Relaxed point defects in ScMg11Zn4S16 (I4/mmm)

Each is one defect in a periodic cell, named by the atoms that it adds and removes. Nearby atoms may have rearranged, and its site needn't be the most stable one. Unless it was free, the lattice is the bulk crystal's, which may come from another functional.

One interstitial H atom (HMg11S16ScZn4), relaxed in r2SCAN with the lattice free:
33
Lattice="5.1397 -5.1402 -5.2428 10.4062 0.1301 -10.4898 10.2837 -10.2846 0.0085" pbc="T T T"
Mg 20.702 -10.186 -15.667
Sc 15.778 -5.263 -15.677
H 17.222 -6.706 -15.475
S 23.227 -12.712 -13.084
S 15.542 -5.026 -13.095
Mg 18.052 -10.154 -13.021
S 20.691 -10.176 -13.011
S 18.088 -7.572 -12.976
Zn 13.153 -2.637 -10.734
Zn 18.141 -7.626 -10.585
Zn 12.973 -7.505 -10.626
S 20.195 -12.845 -10.431
Mg 15.501 -10.169 -10.431
S 18.104 -10.125 -10.439
S 15.535 -7.568 -10.433
S 12.916 -5.016 -10.425
Mg 18.054 -10.179 -7.9
Mg 15.403 -12.807 -7.774
S 17.99 -12.726 -7.811
Mg 12.893 -10.232 -7.821
S 15.463 -10.207 -7.806
S 12.831 -7.601 -7.815
Mg 15.437 -7.644 -7.842
S 10.312 -5.073 -7.81
Mg 7.749 -5.048 -7.846
Mg 10.337 -2.503 -7.825
Zn 12.755 -7.728 -5.379
S 15.374 -12.859 -5.192
S 12.818 -10.29 -5.186
Mg 15.419 -10.256 -5.184
S 10.265 -7.67 -5.178
S 7.81 -4.666 -5.192
Mg 5.144 -2.524 -2.661
